Relaxed structures from a DFT study of the aqueous cleavage of the Si-O bond of Si(CH3)2(OH)-OSi(OH)3 (a cluster model of a low-k organosilicate) by OH⁻; 3 further explicit waters

They can include metastable forms and fragments. Learned potentials proposed many of the starting structures.

The reactants' complex (2 C, 17 H, 9 O and 2 Si atoms, charge -1, singlet), relaxed in B3LYP-D4 in a continuum of water:
30
pbc="F F F"
C 1.709 0.099 2.932
Si 1.452 0.641 1.177
C 2.888 1.581 0.477
O 0.128 1.648 1.056
O 1.152 -0.711 0.274
Si 0.278 -1.192 -1.043
O 0.788 -2.714 -1.442
O -1.287 -1.197 -0.757
O 0.716 -0.22 -2.312
O -2.849 -3.317 -0.982
O -0.403 2.26 -1.658
O -2.684 0.703 -1.982
O -2.087 0.12 1.379
H 2.557 -0.601 3.005
H 1.921 0.963 3.582
H 0.811 -0.41 3.32
H 3.8 0.963 0.495
H 2.693 1.875 -0.567
H 3.082 2.494 1.063
H -0.734 1.201 1.271
H 1.735 -2.837 -1.603
H -1.296 1.857 -1.774
H 0.42 0.715 -2.212
H -2.237 -2.526 -0.923
H -2.877 -3.537 -1.924
H -0.23 2.187 -0.693
H -2.196 -0.051 -1.534
H -3.42 0.913 -1.389
H -2.022 -0.449 2.16
H -1.806 -0.455 0.602

The products' complex (2 C, 17 H, 9 O and 2 Si atoms, charge -1, singlet), relaxed in B3LYP-D4 in a continuum of water:
30
pbc="F F F"
C 0.062 -2.626 2.081
Si 0.005 -1.856 0.399
C -0.29 -3.046 -0.997
O 1.468 -1.089 0.186
O 0.828 2.559 -0.235
Si 0.714 2.211 1.311
O 1.864 1.123 1.822
O -0.777 1.633 1.757
O 0.95 3.57 2.231
O -1.217 -0.725 0.418
O -2.038 0.264 -1.931
O -1.348 2.846 -1.62
O 1.603 0.653 -1.848
H -0.878 -3.159 2.298
H 0.891 -3.347 2.154
H 0.207 -1.856 2.856
H -1.256 -3.563 -0.876
H -0.303 -2.516 -1.964
H 0.506 -3.807 -1.037
H 1.566 -0.542 -0.643
H 1.835 0.268 1.336
H -1.017 0.776 1.33
H 0.875 3.472 3.191
H -1.533 -0.382 -0.464
H -1.781 1.227 -1.888
H -1.512 -0.108 -2.655
H -1.099 3.313 -2.431
H -0.493 2.777 -1.073
H 1.307 1.418 -1.251
H 0.862 0.511 -2.457

An intermediate (2 C, 17 H, 9 O and 2 Si atoms, charge -1, singlet), relaxed in B3LYP-D4 in a continuum of water:
30
pbc="F F F"
C -0.091 2.598 -1.16
Si -0.249 1.091 -0.036
C 0.002 1.285 1.825
O -2.076 1.232 0.088
O -0.518 -0.427 -0.717
Si -0.523 -2.028 -0.567
O 0.313 -2.687 -1.819
O 0.1 -2.493 0.883
O -2.037 -2.646 -0.654
O -3.548 -0.854 0.705
O 2.191 -0.805 -2.402
O 2.446 -1.212 1.324
O 1.606 0.684 -0.294
H 0.882 3.105 -1.059
H -0.175 2.265 -2.21
H -0.889 3.338 -0.988
H -0.171 0.309 2.311
H 1.018 1.611 2.095
H -0.721 1.992 2.262
H -2.358 2.062 0.495
H 1.052 -2.099 -2.128
H 0.974 -2.088 1.126
H -2.694 -2.091 -0.154
H -3.483 -0.996 1.661
H 3.11 -1.09 -2.285
H 2.002 -0.198 -1.621
H 2.49 -0.848 2.221
H 2.17 -0.438 0.738
H 2.166 1.461 -0.16
H -2.987 -0.034 0.519
